Relaxed structures from a DFT study of Se on P's site at the coherent twin boundary on (111) in GaP (F-43m); a rotation twin

They can include metastable forms, forms that only their symmetry keeps from distorting, and reference structures, such as a clean host or a free molecule. Many lattices were held, and may come from another functional. Learned potentials proposed many of the starting structures, and made any amorphous part.

A periodic cell with the fault and a point defect at one site (144 Ga, 143 P and 1 Se atoms, charge +1), relaxed in r2SCAN:
288
Lattice="11.5961 -6.695 0 0 13.3901 0 0 0 37.8991" pbc="T T T"
P 9.664 -3.353 2.349
P 3.868 -0.027 2.341
P 7.74 -0.009 2.346
P 9.666 3.342 2.349
P 1.915 3.353 2.342
P 5.819 3.353 2.341
P 0.002 6.691 2.349
P 3.867 6.698 2.346
P 7.733 6.69 2.349
P 11.591 6.685 2.346
P 1.934 10.037 2.349
P 5.801 10.037 2.349
Ga 3.867 2.226 2.978
Ga 11.588 -4.48 3.131
Ga 5.815 -1.124 3.131
Ga 9.671 -1.124 3.14
Ga 7.743 2.216 3.131
Ga 1.939 5.588 3.131
Ga 5.796 5.588 3.131
Ga 9.66 5.571 3.14
Ga 0.002 8.922 3.137
Ga 3.867 8.928 3.14
Ga 7.733 8.921 3.137
Ga 1.921 12.266 3.131
P 11.579 -4.459 5.503
P 5.802 -1.142 5.503
P 9.667 -1.121 5.509
Se 3.867 2.227 5.511
P 7.752 2.236 5.504
P 1.917 5.586 5.503
P 5.818 5.586 5.503
P 9.664 5.574 5.509
P 0.002 8.922 5.507
P 3.868 8.923 5.509
P 7.733 8.922 5.507
P 1.934 12.248 5.503
Ga 7.745 -2.245 6.311
Ga 11.591 -2.233 6.319
Ga 9.68 1.106 6.311
Ga 11.586 4.45 6.311
Ga 7.74 4.463 6.319
Ga 1.933 7.821 6.311
Ga 5.802 7.821 6.311
Ga 9.651 7.801 6.311
Ga 3.868 11.146 6.318
Ga 1.804 1.036 6.359
Ga 5.931 1.036 6.36
Ga 3.868 4.61 6.359
P 7.733 -2.236 8.671
P 11.592 -2.232 8.674
P 1.933 1.112 8.693
P 5.801 1.112 8.693
P 9.667 1.113 8.671
P 3.867 4.462 8.693
P 7.738 4.463 8.674
P 1.934 7.808 8.671
P 5.801 7.808 8.671
P 9.664 7.808 8.671
P 3.867 11.148 8.674
P 0.002 11.154 8.671
Ga 9.662 -3.353 9.475
Ga 3.867 -0.019 9.478
Ga 7.746 -0.01 9.482
Ga 9.668 3.342 9.475
Ga 1.921 3.352 9.478
Ga 5.814 3.352 9.478
Ga 0.002 6.695 9.475
Ga 3.867 6.707 9.482
Ga 7.732 6.696 9.476
Ga 11.585 6.685 9.482
Ga 1.931 10.038 9.475
Ga 5.804 10.038 9.475
P 5.799 -3.347 11.846
P 9.663 -3.348 11.846
P 3.865 0 11.846
P 7.733 -0.001 11.85
P 1.933 3.348 11.846
P 5.799 3.347 11.846
P 9.664 3.347 11.846
P 0.001 6.695 11.846
P 3.866 6.697 11.85
P 7.731 6.695 11.846
P 11.595 6.694 11.85
P 1.932 10.043 11.846
Ga 9.661 -5.578 12.643
Ga 7.731 -2.234 12.643
Ga 11.594 -2.231 12.641
Ga 1.932 1.116 12.641
Ga 5.799 1.115 12.641
Ga 9.665 1.117 12.643
Ga 3.865 4.464 12.641
Ga 7.732 4.464 12.641
Ga 1.931 7.812 12.643
Ga 5.8 7.812 12.643
Ga 0 11.156 12.643
Ga 3.865 11.157 12.641
P 9.662 -5.576 15.001
P 3.864 -2.229 15
P 7.73 -2.229 15.001
P 11.595 -2.229 15
P 1.931 1.119 14.999
P 5.797 1.119 15
P 9.663 1.119 15.001
P 3.864 4.466 15
P 7.729 4.466 15
P 11.595 4.466 15.001
P 1.931 7.814 15.001
P 5.797 7.814 15.001
Ga 7.73 -4.461 15.792
Ga 11.594 -4.46 15.791
Ga 1.931 -1.113 15.791
Ga 5.797 -1.113 15.791
Ga 9.662 -1.113 15.792
Ga 3.864 2.235 15.791
Ga 7.73 2.235 15.791
Ga 11.595 2.235 15.792
Ga 1.931 5.582 15.791
Ga 5.797 5.583 15.791
Ga 9.661 5.582 15.792
Ga 3.863 8.93 15.791
P 7.729 -4.458 18.154
P 11.594 -4.458 18.153
P 1.931 -1.11 18.153
P 5.796 -1.11 18.153
P 9.661 -1.111 18.153
P 3.863 2.237 18.152
P 7.729 2.237 18.153
P 11.594 2.237 18.153
P 1.931 5.584 18.153
P 5.796 5.584 18.153
P 9.661 5.584 18.153
P 3.863 8.932 18.153
Ga 11.594 -6.69 18.942
Ga 5.796 -3.342 18.943
Ga 9.661 -3.342 18.943
Ga 3.863 0.005 18.942
Ga 7.728 0.005 18.942
Ga 11.594 0.005 18.943
Ga 1.93 3.353 18.942
Ga 5.796 3.353 18.942
Ga 9.661 3.353 18.943
Ga 3.863 6.7 18.942
Ga 7.728 6.7 18.943
Ga 1.93 10.048 18.943
P 11.594 -6.69 21.306
P 5.796 -3.342 21.306
P 9.662 -3.343 21.306
P 3.863 0.005 21.306
P 7.729 0.005 21.306
P 11.594 0.005 21.306
P 1.931 3.352 21.306
P 5.796 3.352 21.306
P 9.661 3.352 21.306
P 3.863 6.7 21.306
P 7.728 6.7 21.306
P 1.931 10.048 21.306
Ga 9.661 -5.574 22.094
Ga 3.863 -2.227 22.094
Ga 7.729 -2.227 22.094
Ga 11.594 -2.227 22.094
Ga 1.931 1.121 22.094
Ga 5.796 1.12 22.094
Ga 9.661 1.121 22.094
Ga 3.863 4.468 22.094
Ga 7.728 4.468 22.094
Ga 11.594 4.468 22.094
Ga 1.931 7.816 22.094
Ga 5.796 7.816 22.094
P 9.662 -5.576 24.459
P 3.864 -2.228 24.459
P 7.729 -2.228 24.459
P 11.595 -2.228 24.459
P 1.931 1.119 24.459
P 5.796 1.119 24.459
P 9.662 1.119 24.459
P 3.864 4.467 24.459
P 7.729 4.467 24.459
P 11.594 4.467 24.459
P 1.931 7.814 24.459
P 5.796 7.814 24.459
Ga 7.729 -4.46 25.245
Ga 11.594 -4.46 25.245
Ga 1.931 -1.113 25.245
Ga 5.796 -1.112 25.245
Ga 9.661 -1.113 25.245
Ga 3.863 2.235 25.245
Ga 7.729 2.235 25.245
Ga 11.594 2.235 25.245
Ga 1.931 5.582 25.245
Ga 5.796 5.583 25.245
Ga 9.661 5.582 25.245
Ga 3.863 8.93 25.245
P 7.729 -4.462 27.611
P 11.595 -4.462 27.611
P 1.931 -1.114 27.611
P 5.796 -1.114 27.611
P 9.662 -1.114 27.611
P 3.864 2.233 27.611
P 7.729 2.233 27.611
P 11.595 2.233 27.611
P 1.931 5.581 27.611
P 5.796 5.581 27.611
P 9.662 5.581 27.611
P 3.864 8.928 27.611
Ga 11.594 -6.694 28.4
Ga 5.796 -3.346 28.4
Ga 9.662 -3.346 28.401
Ga 3.864 0.001 28.401
Ga 7.729 0.001 28.401
Ga 11.595 0.001 28.4
Ga 1.931 3.349 28.401
Ga 5.796 3.349 28.401
Ga 9.662 3.349 28.401
Ga 3.864 6.696 28.401
Ga 7.729 6.696 28.401
Ga 1.931 10.044 28.401
P 5.798 -3.349 30.782
P 9.663 -3.348 30.782
P 0 -0.001 30.782
P 3.865 -0.001 30.782
P 7.73 -0.001 30.782
P 1.932 3.347 30.782
P 5.798 3.347 30.782
P 9.663 3.347 30.782
P 0 6.694 30.782
P 3.865 6.694 30.782
P 7.73 6.694 30.782
P 1.932 10.041 30.782
Ga 7.731 -4.465 31.566
Ga 5.798 -1.117 31.566
Ga 9.663 -1.117 31.566
Ga 0 2.231 31.566
Ga 3.865 2.23 31.566
Ga 7.731 2.23 31.566
Ga 1.933 5.578 31.566
Ga 5.798 5.578 31.566
Ga 9.663 5.578 31.566
Ga 0 8.926 31.567
Ga 3.865 8.925 31.566
Ga 1.932 12.273 31.566
P 5.798 -1.119 33.936
P 9.663 -1.118 33.936
P 0 2.229 33.936
P 3.866 2.229 33.936
P 7.732 2.229 33.936
P 1.933 5.576 33.936
P 5.799 5.576 33.936
P 9.665 5.577 33.936
P 0 8.923 33.936
P 3.866 8.922 33.936
P 7.731 8.924 33.936
P 1.933 12.271 33.936
Ga 7.732 -2.235 34.718
Ga 1.933 1.112 34.716
Ga 5.799 1.112 34.716
Ga 9.664 1.113 34.718
Ga 0 4.46 34.715
Ga 3.866 4.461 34.716
Ga 7.733 4.461 34.715
Ga 1.933 7.808 34.718
Ga 5.799 7.808 34.718
Ga 9.663 7.808 34.718
Ga 0.001 11.154 34.718
Ga 3.866 11.154 34.715
P 7.732 -2.237 37.091
P 11.593 -2.234 37.089
P 1.933 1.11 37.09
P 5.801 1.11 37.09
P 9.665 1.112 37.091
P 3.866 4.46 37.09
P 7.737 4.461 37.089
P 1.934 7.807 37.091
P 5.8 7.806 37.091
P 9.664 7.806 37.091
P 3.867 11.149 37.089
P 0.001 11.153 37.091
Ga 9.664 -3.353 37.875
Ga 3.867 -0.01 37.858
Ga 7.735 -0.006 37.871
Ga 1.93 3.345 37.859
Ga 5.804 3.345 37.858
Ga 9.666 3.342 37.875
Ga 0.002 6.692 37.874
Ga 3.867 6.693 37.871
Ga 7.732 6.691 37.875
Ga 1.933 10.037 37.875
Ga 5.801 10.037 37.874
Ga -0.001 13.384 37.87

A periodic cell with the fault and a point defect at one site (144 Ga, 143 P and 1 Se atoms, charge +1), relaxed in r2SCAN:
288
Lattice="11.5961 -6.695 0 0 13.3901 0 0 0 37.8991" pbc="T T T"
P 11.595 -6.695 2.352
P 5.796 -3.348 2.352
P 9.662 -3.348 2.352
P 3.864 0 2.352
P 7.729 0 2.352
P 11.594 0 2.352
P 1.931 3.347 2.352
P 5.797 3.347 2.352
P 9.662 3.347 2.352
P 3.864 6.695 2.352
P 7.729 6.695 2.352
P 1.931 10.042 2.352
Ga 7.729 -4.464 3.136
Ga 11.595 -4.463 3.136
Ga 1.932 -1.116 3.136
Ga 5.797 -1.116 3.136
Ga 9.662 -1.116 3.137
Ga 3.864 2.231 3.136
Ga 7.73 2.232 3.136
Ga 11.595 2.232 3.136
Ga 1.931 5.579 3.136
Ga 5.797 5.579 3.136
Ga 9.662 5.579 3.136
Ga 3.864 8.926 3.136
P 7.729 -4.464 5.506
P 11.595 -4.464 5.506
P 5.797 -1.117 5.506
P 9.662 -1.117 5.506
P 3.864 2.231 5.505
P 7.729 2.231 5.505
P 11.595 2.231 5.506
P 1.931 5.579 5.505
P 5.797 5.579 5.505
P 9.662 5.579 5.506
P 3.864 8.926 5.506
P 1.931 12.274 5.505
Ga 9.662 -5.579 6.287
Ga 3.864 -2.232 6.288
Ga 7.73 -2.232 6.288
Ga 11.595 -2.232 6.288
Ga 1.932 1.116 6.287
Ga 5.797 1.115 6.287
Ga 9.662 1.115 6.288
Ga 3.864 4.463 6.287
Ga 7.73 4.463 6.288
Ga 1.932 7.811 6.288
Ga 5.797 7.81 6.287
Ga -0.001 11.157 6.287
P 7.731 -2.233 8.658
P 1.932 1.115 8.657
P 5.798 1.114 8.658
P 9.663 1.115 8.658
P -0.001 4.462 8.659
P 3.865 4.463 8.657
P 7.731 4.462 8.658
P 1.932 7.81 8.658
P 5.798 7.81 8.658
P 9.663 7.81 8.658
P -0.001 11.157 8.658
P 3.865 11.157 8.658
Ga 5.798 -3.349 9.445
Ga 9.663 -3.349 9.445
Ga 3.865 -0.001 9.443
Ga 7.731 -0.001 9.444
Ga 1.932 3.347 9.443
Ga 5.798 3.347 9.442
Ga 9.663 3.346 9.445
Ga 0 6.695 9.445
Ga 3.865 6.695 9.443
Ga 7.731 6.694 9.445
Ga 1.932 10.041 9.445
Ga -0.001 13.389 9.442
P 5.799 -3.349 11.83
P 9.663 -3.349 11.83
P 3.866 -0.003 11.829
P 7.735 -0.003 11.829
P 1.932 3.347 11.829
P 5.8 3.347 11.829
P 9.665 3.346 11.83
P 0.001 6.695 11.83
P 3.866 6.698 11.828
P 7.732 6.695 11.83
P 11.594 6.692 11.828
P 1.933 10.041 11.83
Ga 9.664 -5.58 12.615
Ga 7.731 -2.234 12.615
Ga 11.594 -2.231 12.611
Ga 1.93 1.112 12.6
Ga 5.803 1.112 12.6
Ga 9.665 1.116 12.615
Ga 3.866 4.467 12.6
Ga 7.734 4.464 12.611
Ga 1.932 7.81 12.615
Ga 5.8 7.81 12.615
Ga 0.001 11.156 12.615
Ga 3.866 11.154 12.611
P 9.664 -5.58 14.987
P 7.733 -2.234 14.987
P 11.591 -2.229 14.984
P 1.915 1.103 14.98
P 5.819 1.103 14.98
P 9.666 1.115 14.987
P 3.868 4.485 14.98
P 7.74 4.466 14.983
P 1.934 7.811 14.987
P 5.801 7.811 14.987
P 3.868 11.148 14.984
P 0.002 11.156 14.987
Ga 3.867 2.23 15.615
Ga 7.733 -4.465 15.775
Ga 11.588 -4.454 15.768
Ga 5.795 -1.131 15.768
Ga 9.659 -1.114 15.778
Ga 7.743 2.241 15.768
Ga 1.92 5.581 15.768
Ga 5.815 5.582 15.768
Ga 9.671 5.581 15.777
Ga 0.002 8.926 15.775
Ga 3.867 8.918 15.778
Ga 1.94 12.258 15.769
P 7.733 -4.464 18.144
P 11.58 -4.474 18.14
P 5.819 -1.127 18.14
P 9.666 -1.116 18.147
Se 3.868 2.231 18.148
P 7.752 2.221 18.14
P 1.935 5.6 18.14
P 5.802 5.6 18.14
P 9.667 5.579 18.146
P 0.003 8.926 18.144
P 3.867 8.926 18.147
P 1.918 12.263 18.141
Ga 9.652 -3.343 18.949
Ga 11.588 0.008 18.949
Ga 9.68 3.352 18.949
Ga 7.745 6.704 18.949
Ga 1.933 10.027 18.949
Ga 5.802 10.027 18.949
Ga 3.868 -0.151 18.998
Ga 7.741 -0.005 18.957
Ga 1.805 3.422 18.997
Ga 5.932 3.423 18.997
Ga 3.868 6.704 18.957
Ga 11.591 6.69 18.957
P 5.801 -3.349 21.311
P 9.664 -3.348 21.311
P 3.868 -0.001 21.333
P 7.739 -0.003 21.314
P 1.934 3.348 21.332
P 5.802 3.348 21.332
P 9.667 3.346 21.31
P 0.002 6.696 21.311
P 3.868 6.701 21.314
P 7.733 6.696 21.311
P 11.593 6.692 21.314
P 1.934 10.041 21.311
Ga 9.663 -5.578 22.11
Ga 7.733 -2.235 22.11
Ga 11.586 -2.225 22.116
Ga 1.921 1.108 22.113
Ga 5.814 1.108 22.112
Ga 9.669 1.117 22.11
Ga 3.868 4.479 22.112
Ga 7.746 4.47 22.116
Ga 1.932 7.812 22.11
Ga 5.803 7.812 22.11
Ga 3.868 11.144 22.117
Ga 0.003 11.154 22.11
P 9.664 -5.579 24.469
P 3.867 -2.233 24.473
P 7.732 -2.232 24.469
P 1.933 1.116 24.47
P 5.799 1.116 24.469
P 9.665 1.116 24.469
P 0 4.464 24.473
P 3.866 4.464 24.47
P 7.733 4.464 24.472
P 1.933 7.812 24.469
P 5.799 7.811 24.469
P 0.001 11.158 24.469
Ga 7.732 -4.464 25.263
Ga 11.595 -4.464 25.263
Ga 5.8 -1.116 25.263
Ga 9.662 -1.115 25.264
Ga 3.866 2.232 25.261
Ga 7.734 2.231 25.263
Ga 1.933 5.581 25.263
Ga 5.8 5.581 25.263
Ga 9.666 5.58 25.264
Ga 0.001 8.927 25.263
Ga 3.866 8.925 25.264
Ga 1.933 12.273 25.263
P 7.73 -4.464 27.622
P 1.933 -1.116 27.622
P 5.798 -1.116 27.621
P 9.663 -1.116 27.622
P 0 2.231 27.621
P 3.865 2.231 27.62
P 7.731 2.231 27.621
P 1.933 5.579 27.621
P 5.798 5.579 27.621
P 9.663 5.579 27.622
P 0 8.927 27.622
P 3.865 8.926 27.622
Ga 5.798 -3.348 28.418
Ga 9.663 -3.348 28.418
Ga 0 0 28.419
Ga 3.865 -0.001 28.418
Ga 7.731 -0.001 28.419
Ga 1.933 3.347 28.418
Ga 5.798 3.347 28.417
Ga 9.664 3.347 28.419
Ga 0 6.695 28.418
Ga 3.865 6.695 28.419
Ga 7.731 6.695 28.419
Ga 1.933 10.042 28.419
P 11.595 -6.694 30.791
P 5.797 -3.347 30.792
P 9.662 -3.347 30.791
P 3.864 0.001 30.791
P 7.729 0.001 30.791
P 11.595 0.001 30.791
P 1.931 3.348 30.791
P 5.797 3.348 30.791
P 9.662 3.349 30.791
P 3.864 6.696 30.792
P 7.729 6.696 30.792
P 1.931 10.043 30.792
Ga 7.73 -4.462 31.583
Ga 11.595 -4.462 31.583
Ga 1.932 -1.115 31.583
Ga 5.797 -1.115 31.583
Ga 9.662 -1.115 31.583
Ga 3.864 2.233 31.582
Ga 7.73 2.233 31.582
Ga 11.595 2.233 31.583
Ga 1.931 5.58 31.583
Ga 5.797 5.58 31.583
Ga 9.662 5.58 31.583
Ga 3.864 8.928 31.583
P 7.729 -4.462 33.945
P 11.595 -4.462 33.945
P 1.932 -1.115 33.945
P 5.797 -1.115 33.945
P 9.662 -1.115 33.945
P 3.864 2.233 33.944
P 7.729 2.233 33.944
P 11.595 2.232 33.945
P 1.931 5.58 33.945
P 5.797 5.58 33.945
P 9.662 5.58 33.945
P 3.864 8.927 33.945
Ga 9.662 -5.578 34.732
Ga 3.864 -2.231 34.732
Ga 7.73 -2.231 34.732
Ga 11.595 -2.231 34.732
Ga 1.932 1.117 34.732
Ga 5.797 1.116 34.732
Ga 9.662 1.117 34.732
Ga 3.864 4.464 34.732
Ga 7.73 4.464 34.732
Ga 1.932 7.812 34.732
Ga 5.797 7.811 34.732
Ga -0.001 11.159 34.732
P 9.662 -5.579 37.098
P 3.864 -2.231 37.097
P 7.73 -2.231 37.098
P 11.595 -2.231 37.097
P 1.932 1.116 37.097
P 5.797 1.116 37.097
P 9.662 1.116 37.097
P 3.864 4.464 37.097
P 7.73 4.464 37.097
P 1.931 7.811 37.098
P 5.797 7.811 37.098
P -0.001 11.159 37.097
Ga 5.797 -3.347 37.884
Ga 9.662 -3.347 37.884
Ga -0.001 0 37.884
Ga 3.864 0 37.883
Ga 7.73 0.001 37.884
Ga 11.595 0 37.884
Ga 1.931 3.348 37.883
Ga 5.797 3.348 37.883
Ga 9.662 3.348 37.883
Ga 3.864 6.695 37.883
Ga 7.73 6.695 37.884
Ga 1.932 10.043 37.884

A periodic cell with the fault and a point defect at one site (144 Ga, 143 P and 1 Se atoms, charge +1), relaxed in r2SCAN:
288
Lattice="11.5961 -6.695 0 0 13.3901 0 0 0 37.8991" pbc="T T T"
P 9.648 -3.336 2.348
P 3.886 0.01 2.348
P 9.665 3.326 2.348
P 1.953 3.359 2.348
P 7.715 6.705 2.348
P 1.936 10.021 2.348
P 5.801 -3.348 2.354
Se 0.002 0 2.355
P 7.733 0 2.351
P 5.8 3.347 2.354
P 0.003 6.695 2.354
P 3.868 6.695 2.351
Ga 7.726 -4.459 3.164
Ga 2.066 -1.192 3.204
Ga 5.815 -1.121 3.155
Ga 9.664 -1.101 3.156
Ga 3.875 2.236 3.164
Ga 7.722 2.222 3.156
Ga 0.002 2.383 3.205
Ga 9.535 5.503 3.204
Ga 1.938 5.594 3.156
Ga 5.787 5.574 3.156
Ga 0.002 8.918 3.164
Ga 3.879 8.917 3.156
P 7.727 -4.462 5.521
P 1.936 -1.118 5.539
P 5.802 -1.117 5.517
P 9.665 -1.117 5.517
P 0.003 2.23 5.539
P 3.874 2.233 5.521
P 7.734 2.229 5.517
P 1.937 5.577 5.517
P 5.8 5.578 5.517
P 9.666 5.577 5.539
P 0.003 8.918 5.521
P 3.868 8.924 5.517
Ga 9.652 -5.573 6.319
Ga 3.881 -2.241 6.323
Ga 7.734 -2.23 6.316
Ga 1.95 1.122 6.319
Ga 5.805 1.112 6.316
Ga 9.663 1.112 6.316
Ga 0.003 4.476 6.323
Ga 3.868 4.465 6.316
Ga 7.721 4.454 6.323
Ga 1.939 7.807 6.316
Ga 5.798 7.807 6.316
Ga 0.003 11.14 6.319
P 7.734 -2.235 8.674
P 1.937 1.112 8.675
P 5.802 1.112 8.674
P 9.666 1.112 8.674
P 0.003 4.461 8.678
P 3.869 4.46 8.674
P 7.733 4.459 8.678
P 1.937 7.807 8.674
P 5.801 7.807 8.674
P 9.666 7.807 8.675
P 0.003 11.154 8.675
P 3.87 11.154 8.678
Ga 9.666 -3.35 9.473
Ga 3.871 -0.003 9.473
Ga 7.734 -0.004 9.474
Ga 1.938 3.346 9.473
Ga 5.8 3.343 9.474
Ga 9.666 3.342 9.473
Ga 0.004 6.693 9.474
Ga 3.869 6.691 9.474
Ga 7.732 6.691 9.473
Ga 1.937 10.037 9.473
Ga 5.804 10.038 9.474
Ga 0.004 13.386 9.472
P 9.666 -3.351 11.844
P 3.868 -0.003 11.844
P 7.733 -0.004 11.845
P 1.935 3.344 11.844
P 5.8 3.344 11.845
P 9.666 3.344 11.844
P 0.002 6.692 11.845
P 3.868 6.691 11.845
P 7.733 6.692 11.844
P 1.935 10.039 11.844
P 5.801 10.039 11.845
P 0.002 13.386 11.843
Ga 7.733 -2.235 12.638
Ga 1.935 1.112 12.637
Ga 5.8 1.112 12.638
Ga 9.665 1.113 12.638
Ga 0.002 4.46 12.637
Ga 3.867 4.46 12.638
Ga 7.733 4.46 12.637
Ga 1.935 7.808 12.638
Ga 5.8 7.807 12.638
Ga 9.665 7.807 12.637
Ga 0.002 11.155 12.637
Ga 3.867 11.155 12.637
P 7.732 -2.235 14.998
P 1.934 1.113 14.997
P 5.799 1.113 14.998
P 9.665 1.113 14.998
P 0.001 4.461 14.997
P 3.866 4.46 14.998
P 7.732 4.46 14.997
P 1.934 7.808 14.998
P 5.799 7.808 14.998
P 9.665 7.808 14.997
P 0.001 11.156 14.997
P 3.867 11.155 14.997
Ga 5.799 -1.119 15.787
Ga 9.664 -1.119 15.787
Ga 0.001 2.229 15.787
Ga 3.866 2.229 15.787
Ga 7.732 2.229 15.787
Ga 1.934 5.576 15.787
Ga 5.799 5.576 15.787
Ga 9.664 5.576 15.787
Ga 0.001 8.924 15.787
Ga 3.866 8.924 15.787
Ga 7.732 8.924 15.787
Ga 1.934 12.271 15.786
P 0 2.23 18.15
P 9.663 5.578 18.15
P 1.932 12.273 18.15
P 5.798 -1.117 18.15
P 9.663 -1.117 18.15
P 3.865 2.23 18.15
P 7.73 2.23 18.15
P 1.932 5.578 18.15
P 5.798 5.578 18.15
P 0 8.925 18.15
P 3.865 8.925 18.15
P 7.73 8.925 18.15
Ga 9.663 -3.349 18.938
Ga 3.865 -0.001 18.938
Ga 7.73 -0.002 18.938
Ga 1.932 3.346 18.938
Ga 5.797 3.346 18.938
Ga 9.663 3.346 18.938
Ga -0.001 6.694 18.938
Ga 3.865 6.694 18.938
Ga 7.73 6.694 18.938
Ga 1.932 10.041 18.938
Ga 5.797 10.041 18.938
Ga -0.001 13.389 18.938
P 11.594 -6.695 21.303
P 5.796 -3.347 21.304
P 9.662 -3.347 21.303
P 3.864 0.001 21.303
P 7.729 0 21.303
P 11.594 0 21.304
P 1.931 3.348 21.303
P 5.797 3.348 21.304
P 9.662 3.348 21.303
P 3.864 6.695 21.303
P 7.729 6.696 21.303
P 1.931 10.043 21.303
Ga 9.661 -5.579 22.089
Ga 3.863 -2.231 22.089
Ga 7.729 -2.231 22.089
Ga 11.594 -2.232 22.089
Ga 1.931 1.117 22.089
Ga 5.796 1.116 22.089
Ga 9.661 1.116 22.089
Ga 3.863 4.464 22.089
Ga 7.729 4.464 22.089
Ga 11.594 4.464 22.089
Ga 1.931 7.811 22.089
Ga 5.796 7.811 22.089
P 9.661 -5.577 24.457
P 3.863 -2.229 24.457
P 7.728 -2.229 24.457
P 11.593 -2.229 24.457
P 1.93 1.118 24.457
P 5.796 1.118 24.457
P 9.661 1.118 24.457
P 3.863 4.466 24.457
P 7.728 4.466 24.457
P 11.593 4.466 24.457
P 1.93 7.813 24.457
P 5.795 7.813 24.457
Ga 7.728 -4.461 25.241
Ga 11.593 -4.461 25.241
Ga 1.93 -1.114 25.241
Ga 5.795 -1.113 25.24
Ga 9.66 -1.114 25.241
Ga 3.862 2.234 25.241
Ga 7.728 2.234 25.241
Ga 11.593 2.234 25.241
Ga 1.93 5.581 25.241
Ga 5.795 5.582 25.241
Ga 9.66 5.581 25.241
Ga 3.862 8.929 25.24
P 7.728 -4.46 27.609
P 11.593 -4.459 27.609
P 1.93 -1.112 27.609
P 5.795 -1.112 27.609
P 9.66 -1.112 27.609
P 3.862 2.235 27.609
P 7.728 2.235 27.609
P 11.593 2.235 27.609
P 1.93 5.583 27.609
P 5.795 5.583 27.609
P 9.66 5.583 27.609
P 3.862 8.93 27.609
Ga 11.593 -6.691 28.396
Ga 5.794 -3.344 28.396
Ga 9.66 -3.344 28.397
Ga 3.862 0.004 28.397
Ga 7.728 0.004 28.397
Ga 11.593 0.003 28.396
Ga 1.929 3.351 28.397
Ga 5.795 3.351 28.396
Ga 9.66 3.351 28.397
Ga 3.862 6.699 28.397
Ga 7.727 6.699 28.397
Ga 1.93 10.046 28.397
P 11.594 -6.691 30.78
P 5.796 -3.343 30.779
P 9.661 -3.343 30.78
P 3.864 0.004 30.78
P 7.729 0.004 30.78
P 11.594 0.003 30.78
P 1.931 3.352 30.78
P 5.797 3.352 30.779
P 9.661 3.351 30.78
P 3.863 6.699 30.78
P 7.728 6.699 30.78
P 1.931 10.046 30.78
Ga 7.728 -4.459 31.562
Ga 11.594 -4.459 31.562
Ga 1.931 -1.112 31.562
Ga 5.797 -1.112 31.564
Ga 9.661 -1.111 31.564
Ga 3.864 2.236 31.562
Ga 7.729 2.235 31.564
Ga 11.594 2.235 31.562
Ga 1.931 5.583 31.564
Ga 5.796 5.583 31.564
Ga 9.661 5.583 31.562
Ga 3.864 8.93 31.564
P 7.726 -4.458 33.933
P 1.934 -1.114 33.935
P 5.799 -1.113 33.935
P 9.663 -1.111 33.935
P 0 2.237 33.935
P 3.869 2.237 33.933
P 7.73 2.234 33.935
P 1.933 5.583 33.935
P 5.796 5.582 33.935
P 9.661 5.581 33.935
P 0 8.926 33.933
P 3.866 8.929 33.935
Ga 9.659 -5.573 34.703
Ga 3.868 -2.23 34.715
Ga 7.732 -2.227 34.719
Ga 1.937 1.122 34.703
Ga 5.798 1.118 34.719
Ga 9.662 1.119 34.719
Ga 0 4.47 34.715
Ga 3.864 4.468 34.719
Ga 7.728 4.465 34.715
Ga 1.934 7.814 34.719
Ga 5.797 7.813 34.718
Ga 0 11.156 34.704
P 9.646 -5.566 37.085
P 3.874 -2.234 37.089
P 7.732 -2.229 37.092
P 1.953 1.129 37.085
P 5.8 1.117 37.092
P 9.664 1.117 37.092
P 0.001 4.474 37.089
P 3.866 4.466 37.092
P 7.725 4.461 37.089
P 1.935 7.812 37.092
P 5.799 7.812 37.092
P 0.001 11.138 37.086
Ga 0.001 0.002 37.721
Ga 5.806 -3.349 37.884
Ga 9.67 -3.331 37.875
Ga 3.877 -0.01 37.874
Ga 7.732 0.002 37.881
Ga 5.793 3.346 37.884
Ga 9.65 3.346 37.875
Ga 1.929 3.364 37.875
Ga 0.002 6.704 37.884
Ga 3.867 6.697 37.881
Ga 7.722 6.686 37.874
Ga 1.949 10.041 37.875
